Relaxed structures: Sn2OFBr

Shear strain was applied to Sn2OFBr between [010] and [001]. The strain is the decrease of the right angle between them, in hundredths of a radian. Indices refer to the conventional cell of the ordered crystal (Cmme). Only the atoms relaxed in the strained cells.

Sn2OFBr (Cmme), relaxed in mBEEF (VASP) (doubtful: the cell's symmetry or starting geometry may have kept it from a lower structure):
{"group": "Cmme", "cell": {"a": 5.712, "b": 12.791, "c": 5.761}, "sites": [["Br", "4g", 0, 0.25, 0.2252], ["F", "4b", 0.25, 0, 0.5], ["O", "4a", 0.25, 0, 0], ["Sn", "8m", 0, 0.0973, 0.7851]]}

Sn2OFBr (Cmme), relaxed in LDA (CP2K):
{"group": "Cmme", "cell": {"a": 5.601, "b": 12.182, "c": 5.626}, "sites": [["Br", "4g", 0, 0.25, 0.237], ["F", "4b", 0.25, 0, 0.5], ["O", "4a", 0.25, 0, 0], ["Sn", "8m", 0, 0.1017, 0.7819]]}

Sn2OFBr (Cmme), +1.8% shear strain between [010] and [001], relaxed in r2SCAN (our DFT code):
{"group": "C2/m", "cell": {"a": 12.611, "b": 5.683, "c": 5.717, "beta": 91.03}, "sites": [["Br", "4i", 0.2445, 0.5, 0.2319], ["F", "4h", 0, 0.2313, 0.5], ["O", "4g", 0, 0.2505, 0], ["Sn", "4i", 0.0943, 0, 0.2339], ["Sn", "4i", 0.1032, 0.5, 0.8056]]}

Sn2OFBr (Cmme), +1.8% shear strain between [010] and [001], relaxed in PBEsol (our DFT code):
{"group": "C2/m", "cell": {"a": 12.295, "b": 5.648, "c": 5.682, "beta": 91.03}, "sites": [["Br", "4i", 0.25, 0, 0.7677], ["F", "4h", 0, 0.2448, 0.5], ["O", "4g", 0, 0.2502, 0], ["Sn", "4i", 0.1007, 0, 0.2234], ["Sn", "4i", 0.1022, 0.5, 0.7888]]}

Sn2OFBr (Cmme), +1.8% shear strain between [010] and [001], relaxed in mBEEF (VASP):
{"group": "C2/m", "cell": {"a": 12.793, "b": 5.712, "c": 5.761, "beta": 91.03}, "sites": [["Br", "4i", 0.2417, 0.5, 0.2308], ["F", "4h", 0, 0.2277, 0.5], ["O", "4g", 0, 0.2504, 0], ["Sn", "4i", 0.0923, 0, 0.237], ["Sn", "4i", 0.1039, 0.5, 0.8144]]}

Sn2OFBr (Cmme), +1.8% shear strain between [010] and [001], relaxed in r2SCAN+D3(BJ)-ATM (our DFT code):
{"group": "C2/m", "cell": {"a": 12.487, "b": 5.666, "c": 5.694, "beta": 91.03}, "sites": [["Br", "4i", 0.2459, 0.5, 0.2332], ["F", "4h", 0, 0.2335, 0.5], ["O", "4g", 0, 0.2504, 0], ["Sn", "4i", 0.0958, 0, 0.2324], ["Sn", "4i", 0.1033, 0.5, 0.8018]]}

Sn2OFBr (Cmme), +1.8% shear strain between [010] and [001], relaxed in LDA (CP2K):
{"group": "C2/m", "cell": {"a": 12.181, "b": 5.601, "c": 5.626, "beta": 91.03}, "sites": [["Br", "4i", 0.2496, 0, 0.763], ["F", "4h", 0, 0.246, 0.5], ["O", "4g", 0, 0.2503, 0], ["Sn", "4i", 0.1015, 0, 0.2224], ["Sn", "4i", 0.1018, 0.5, 0.7861]]}

Sn2OFBr (Cmme), +3.6% shear strain between [010] and [001], relaxed in r2SCAN (our DFT code):
{"group": "C2/m", "cell": {"a": 12.612, "b": 5.683, "c": 5.718, "beta": 92.06}, "sites": [["Br", "4i", 0.2452, 0.5, 0.233], ["F", "4h", 0, 0.2286, 0.5], ["O", "4g", 0, 0.2507, 0], ["Sn", "4i", 0.0941, 0, 0.2379], ["Sn", "4i", 0.1034, 0.5, 0.8095]]}

Sn2OFBr (Cmme), +3.6% shear strain between [010] and [001], relaxed in PBEsol (our DFT code):
{"group": "C2/m", "cell": {"a": 12.296, "b": 5.648, "c": 5.683, "beta": 92.06}, "sites": [["Br", "4i", 0.2497, 0, 0.7671], ["F", "4h", 0, 0.2409, 0.5], ["O", "4g", 0, 0.2504, 0], ["Sn", "4i", 0.1002, 0, 0.2283], ["Sn", "4i", 0.1026, 0.5, 0.7937]]}

Sn2OFBr (Cmme), +3.6% shear strain between [010] and [001], relaxed in mBEEF (VASP):
{"group": "C2/m", "cell": {"a": 12.794, "b": 5.712, "c": 5.762, "beta": 92.06}, "sites": [["Br", "4i", 0.2428, 0.5, 0.2314], ["F", "4h", 0, 0.2269, 0.5], ["O", "4g", 0, 0.2505, 0], ["Sn", "4i", 0.0926, 0, 0.2392], ["Sn", "4i", 0.1031, 0.5, 0.8154]]}

Sn2OFBr (Cmme), +3.6% shear strain between [010] and [001], relaxed in r2SCAN+D3(BJ)-ATM (our DFT code):
{"group": "C2/m", "cell": {"a": 12.488, "b": 5.666, "c": 5.694, "beta": 92.06}, "sites": [["Br", "4i", 0.2464, 0.5, 0.2343], ["F", "4h", 0, 0.2307, 0.5], ["O", "4g", 0, 0.2506, 0], ["Sn", "4i", 0.0957, 0, 0.236], ["Sn", "4i", 0.1034, 0.5, 0.8056]]}

Sn2OFBr (Cmme), +3.6% shear strain between [010] and [001], relaxed in LDA (CP2K):
{"group": "C2/m", "cell": {"a": 12.183, "b": 5.601, "c": 5.627, "beta": 92.06}, "sites": [["Br", "4i", 0.249, 0, 0.7627], ["F", "4h", 0, 0.2429, 0.5], ["O", "4g", 0, 0.2505, 0], ["Sn", "4i", 0.1013, 0, 0.2264], ["Sn", "4i", 0.1019, 0.5, 0.79]]}

Sn2OFBr (Cmme), +5.4% shear strain between [010] and [001], relaxed in r2SCAN (our DFT code):
{"group": "C2/m", "cell": {"a": 12.615, "b": 5.683, "c": 5.719, "beta": 93.09}, "sites": [["Br", "4i", 0.2461, 0.5, 0.2341], ["F", "4h", 0, 0.2271, 0.5], ["O", "4g", 0, 0.2509, 0], ["Sn", "4i", 0.0942, 0, 0.2406], ["Sn", "4i", 0.103, 0.5, 0.8118]]}

Sn2OFBr (Cmme), +5.4% shear strain between [010] and [001], relaxed in PBEsol (our DFT code):
{"group": "C2/m", "cell": {"a": 12.299, "b": 5.648, "c": 5.684, "beta": 93.09}, "sites": [["Br", "4i", 0.2491, 0, 0.7661], ["F", "4h", 0, 0.2376, 0.5], ["O", "4g", 0, 0.2507, 0], ["Sn", "4i", 0.1, 0, 0.2325], ["Sn", "4i", 0.1028, 0.5, 0.7979]]}

Sn2OFBr (Cmme), +5.4% shear strain between [010] and [001], relaxed in mBEEF (VASP):
{"group": "C2/m", "cell": {"a": 12.796, "b": 5.712, "c": 5.763, "beta": 93.09}, "sites": [["Br", "4i", 0.2437, 0.5, 0.2327], ["F", "4h", 0, 0.226, 0.5], ["O", "4g", 0, 0.2507, 0], ["Sn", "4i", 0.0927, 0, 0.2419], ["Sn", "4i", 0.1026, 0.5, 0.8172]]}

Sn2OFBr (Cmme), +5.4% shear strain between [010] and [001], relaxed in r2SCAN+D3(BJ)-ATM (our DFT code):
{"group": "C2/m", "cell": {"a": 12.491, "b": 5.666, "c": 5.696, "beta": 93.09}, "sites": [["Br", "4i", 0.2471, 0.5, 0.2352], ["F", "4h", 0, 0.2287, 0.5], ["O", "4g", 0, 0.2509, 0], ["Sn", "4i", 0.0957, 0, 0.2391], ["Sn", "4i", 0.1032, 0.5, 0.8084]]}

Sn2OFBr (Cmme), +5.4% shear strain between [010] and [001], relaxed in LDA (CP2K):
{"group": "C2/m", "cell": {"a": 12.185, "b": 5.601, "c": 5.628, "beta": 93.09}, "sites": [["Br", "4i", 0.2483, 0, 0.7623], ["F", "4h", 0, 0.24, 0.5], ["O", "4g", 0, 0.2508, 0], ["Sn", "4i", 0.1013, 0, 0.2298], ["Sn", "4i", 0.1018, 0.5, 0.7933]]}
